Relaxed crystal structures

Li4VO4F (Cc), relaxed in r2SCAN:
{"group": "Cc", "cell": {"a": 5.933, "b": 8.449, "c": 8.78, "beta": 90.27}, "sites": [["Li", "4a", 0, 0.1044, 0], ["Li", "4a", -0.0052, 0.3082, 0.507], ["Li", "4a", 0.2233, 0.179, 0.7116], ["Li", "4a", 0.3966, 0.1207, 0.3873], ["V", "4a", 0.2065, 0.414, 0.194], ["O", "4a", 0.0049, 0.3139, 0.0933], ["O", "4a", 0.114, 0.3949, 0.7126], ["O", "4a", 0.2459, 0.3267, 0.3681], ["O", "4a", 0.4571, 0.4049, 0.0978], ["F", "4a", 0.2726, 0.0834, 0.8987]]}

LiVF6 (R-3), relaxed in r2SCAN:
{"group": "R-3", "cell": {"a": 5.032, "c": 13.161}, "sites": [["V", "3a", 0, 0, 0], ["Li", "3b", 0, 0, 0.5], ["F", "18f", 0.2592, 0.3114, 0.0781]]}

LiVO3 (P21/c), relaxed in r2SCAN:
{"group": "P2_1/c", "cell": {"a": 5.766, "b": 8.566, "c": 9.645, "beta": 101.86}, "sites": [["Li", "4e", 0.1943, 0.2417, -0.008], ["Li", "4e", 0.2564, 0.5856, 0.0029], ["V", "4e", 0.0276, 0.5644, 0.2985], ["V", "4e", 0.4846, 0.6268, 0.7245], ["O", "4e", 0.0378, 0.0884, 0.3757], ["O", "4e", 0.0611, 0.767, 0.8825], ["O", "4e", 0.2168, -0.0236, 0.1487], ["O", "4e", 0.2739, 0.0672, 0.8561], ["O", "4e", 0.437, 0.6915, 0.1789], ["O", "4e", 0.4443, 0.1217, 0.5998]]}

VOF3 (R-3), relaxed in r2SCAN:
{"group": "R-3", "cell": {"a": 17.742, "c": 5.039}, "sites": [["V", "18f", 0.4812, 0.0762, 0.0599], ["O", "18f", 0.5608, 0.1569, 0.9397], ["F", "18f", 0.4783, 0.1076, 0.3821], ["F", "18f", 0.3915, 0.0793, 0.9206], ["F", "18f", 0.4642, 0.9877, 0.8015]]}

VOF3 (I41/a), relaxed in r2SCAN:
{"group": "I4_1/a", "origin": 1, "cell": {"a": 12.82, "c": 6.467}, "sites": [["V", "16f", 0.1195, 0.1152, 0.8324], ["O", "16f", 0.1068, 0.028, 0.6692], ["F", "16f", 0.1043, 0.2271, 0.6878], ["F", "16f", 0.2583, 0.1266, 0.8518], ["F", "16f", 0.9766, 0.1272, 0.925]]}

VOF3 (I41/a), relaxed in r2SCAN:
{"group": "I4_1/a", "origin": 1, "cell": {"a": 12.746, "c": 6.376}, "sites": [["V", "16f", 0.1119, 0.145, 0.8236], ["O", "16f", 0.1036, 0.2305, 0.6521], ["F", "16f", 0.1103, 0.0303, 0.6795], ["F", "16f", 0.2654, 0.1393, 0.8158], ["F", "16f", 0.9799, 0.1379, 0.9171]]}

VOF3 (P21/c), relaxed in r2SCAN:
{"group": "P2_1/c", "cell": {"a": 5.622, "b": 5.18, "c": 9.336, "beta": 89.22}, "sites": [["V", "4e", 0.1679, 0.0974, 0.1221], ["O", "4e", 0.289, 0.3363, 0.0535], ["F", "4e", 0.401, -0.08, 0.1882], ["F", "4e", 0.041, 0.2242, 0.2824], ["F", "4e", 0.847, 0.1291, 1.0415]]}

VOF3 (P-421m), relaxed in r2SCAN:
{"group": "P-42_1m", "cell": {"a": 8.144, "c": 3.975}, "sites": [["V", "4e", 0.1354, 0.6354, 0.339], ["O", "4e", 0.128, 0.628, 0.7351], ["F", "4e", 0.5999, 0.0999, 0.7442], ["F", "8f", 0.3398, 0.6089, 0.2505]]}
